Relaxed structures: Al0.3125Ga0.6875Sb/GaAs0.0625Sb0.9375 on InAs(110)

Each layer is strained to the substrate's lattice, and an alloy is one quasirandom cell.

A superlattice of the two layers (Al10As2Ga54Sb62), relaxed in r2SCAN:
128
Lattice="8.6069 0 0 0 12.172 0 0 0 34.6007" pbc="T T T"
Al 4.306 0.006 1.102
Al 8.605 0.003 1.065
Sb 2.156 4.569 1.098
Sb 6.452 4.566 1.1
Ga 4.306 6.1 1.085
Ga 8.605 6.088 1.107
Sb 2.154 10.639 1.088
Sb 6.454 10.63 1.102
Sb 0 1.534 3.248
Sb 4.304 1.525 3.283
Ga 2.157 3.062 3.269
Ga 6.451 3.062 3.275
Sb 4.309 7.592 3.268
Sb 8.6 7.596 3.278
Al 2.153 9.13 3.274
Ga 6.452 9.119 3.275
Ga 4.309 0.003 5.445
Al 8.602 0.015 5.436
Sb 2.151 4.573 5.435
Sb 6.455 4.565 5.448
Ga 4.307 6.091 5.441
Ga 8.603 6.091 5.446
Sb 6.45 10.636 5.442
Sb 2.156 10.65 5.453
Sb 4.311 1.518 7.611
Sb 8.593 1.527 7.62
Al 2.151 3.055 7.614
Ga 6.447 3.059 7.616
Sb 0 7.599 7.618
Sb 4.303 7.595 7.619
Ga 2.153 9.124 7.615
Ga 6.453 9.123 7.616
Al 4.308 0.002 9.791
Al 8.601 0.009 9.802
Sb 2.153 4.567 9.8
Sb 6.453 4.559 9.792
Ga 4.306 6.088 9.798
Ga 8.603 6.088 9.794
Sb 2.15 10.642 9.783
Sb 6.456 10.628 9.795
Sb 0 1.53 11.991
Sb 4.303 1.524 11.974
Ga 2.155 3.061 11.972
Ga 6.451 3.059 11.973
Sb 4.31 7.595 11.968
Sb 8.599 7.597 11.964
Al 2.153 9.13 11.967
Ga 6.452 9.119 11.967
Ga 4.309 0.002 14.138
Sb 2.154 4.576 14.132
Sb 6.453 4.566 14.143
Ga 4.308 6.102 14.147
Ga 8.603 6.091 14.131
Sb 6.446 10.632 14.136
Al 8.602 0.003 14.176
Sb 2.16 10.645 14.151
Sb 4.31 1.511 16.303
Al 2.149 3.047 16.303
Ga 6.452 3.047 16.305
Sb 0 7.606 16.298
Sb 4.303 7.599 16.341
Ga 2.148 9.14 16.326
Ga 6.459 9.139 16.321
Sb 8.596 1.519 16.365
Sb 2.133 4.538 18.493
Sb 6.474 4.533 18.482
Ga 4.305 6.049 18.5
Ga 8.605 6.087 18.458
Sb 2.133 10.678 18.484
Sb 6.474 10.673 18.484
Ga 4.306 12.168 18.468
Ga 8.604 0.078 18.596
As 0.001 1.521 20.639
Sb 4.304 1.52 20.617
Ga 2.056 2.962 20.629
Ga 6.552 2.961 20.622
Sb -0.001 7.607 20.614
Sb 4.305 7.606 20.624
Ga 2.153 9.13 20.616
Ga 6.454 9.13 20.618
Ga 0 0.076 22.681
Ga 4.304 0 22.769
Sb 2.135 4.538 22.759
Sb 6.472 4.539 22.754
Ga 0 6.085 22.77
Ga 4.304 6.061 22.761
Sb 2.136 10.675 22.752
Sb 6.472 10.676 22.752
Sb 0.001 1.518 24.922
Sb 4.304 1.522 24.924
Ga 2.146 3.043 24.926
Ga 6.462 3.043 24.923
Sb 0 7.606 24.924
Sb 4.304 7.609 24.924
Ga 2.135 9.153 24.919
Ga 6.473 9.154 24.919
Sb 2.136 4.539 27.094
Sb 6.472 4.539 27.092
Ga 0.001 6.085 27.08
Ga 4.304 6.063 27.09
Sb 2.137 10.674 27.088
Sb 6.471 10.674 27.09
Ga 4.304 12.171 27.08
Ga 0 0.073 27.161
As 0.001 1.522 29.202
Sb 4.304 1.521 29.226
Ga 2.056 2.961 29.226
Ga 6.552 2.961 29.225
Sb 0.001 7.61 29.231
Sb 4.304 7.604 29.227
Ga 2.155 9.131 29.224
Ga 6.454 9.131 29.227
Ga 0.001 0.086 31.246
Ga 4.304 0.002 31.375
Sb 2.132 4.535 31.361
Sb 6.476 4.537 31.36
Ga 4.304 6.048 31.355
Ga 0.001 6.085 31.382
Sb 2.133 10.682 31.355
Sb 6.475 10.682 31.359
Sb -0.001 1.526 33.478
Sb 4.306 1.531 33.531
Ga 2.148 3.053 33.537
Ga 6.46 3.054 33.535
Sb 0 7.602 33.539
Sb 4.304 7.607 33.502
Ga 2.142 9.14 33.509
Ga 6.466 9.14 33.515
